Hexagonal Mg3Y3RhSi2 from first principles

Mg3Y3RhSi2 was derived from Mg3Y3PtSi2 (P-62m; itself a constructed crystal) by replacing Pt by Rh.

How was it computed?
Our DFT code relaxed the cell in r2SCAN, with our DFT code's soft PAW datasets, plane waves to 500 eV, Gaussian smearing of 0.1 eV. A copy was also relaxed with PBEsol (our DFT code).

Computing times, on virtual CPUs of a shared AMD EPYC server
Method | k-points | One run
r2SCAN (our DFT code) | 6×6×8 | 54 s on 1 CPU
PBEsol (our DFT code) | 6×6×8 | 34 s on 1 CPU
SCAN (GPAW) | 6×6×8 | not given
HSE06 (our DFT code) | 6×6×8 | 63 s on 8 CPUs
HSE12s (our DFT code) | 6×6×8 | 49 s on 8 CPUs
One run is the wall time to compute the 9-atom cell from scratch, at fixed geometry with those k-points, plus any analysis of its bands, orbitals and charges, which differs between methods.

The resistivity is only the part that phonons cause in a perfect, ordered crystal, by the Boltzmann equation with harmonic phonons and no thermal expansion. In tests, half of 74 compounds measured 1.1 to 2 times r2SCAN's value, or 1.2 to 2.1 times PBEsol's, in part from their defects. A quarter measured more, carbides often several times as much, and a few about a third less than was computed. The mean over directions is the inverse of the mean conductivity, and is near a polycrystal's value.

What does the calculation predict?
Formation energy (eV/atom): r2SCAN gives −0.702, PBEsol gives −0.658
Volume per atom (Å³): r2SCAN gives 21.25, PBEsol gives 20.66
Resistivity from phonons at 300 K (mean over directions), in μΩ cm: r2SCAN gives 40.5, PBEsol gives 37.5
Bulk modulus (GPa): PBEsol gives 80

It has no band gap in r2SCAN. It has none in HSE06 or HSE12s either. GAM in the program VASP disagrees on the formation energy, giving −0.387 eV/atom.

What is known of its stability?
At 0 K, r2SCAN finds no imaginary vibration in a supercell of 108 atoms.

Where are the atoms?
{"space_group": "P-62m (No. 189)", "abc_angstrom": [7.208, 7.208, 4.25], "angles": [90, 90, 120], "sites": [["Mg", "3g", 0, 0.2396, 0.5], ["Si", "2d", 0.3333, 0.6667, 0.5], ["Y", "3f", 0, 0.5869, 0], ["Rh", "1a", 0, 0, 0]]}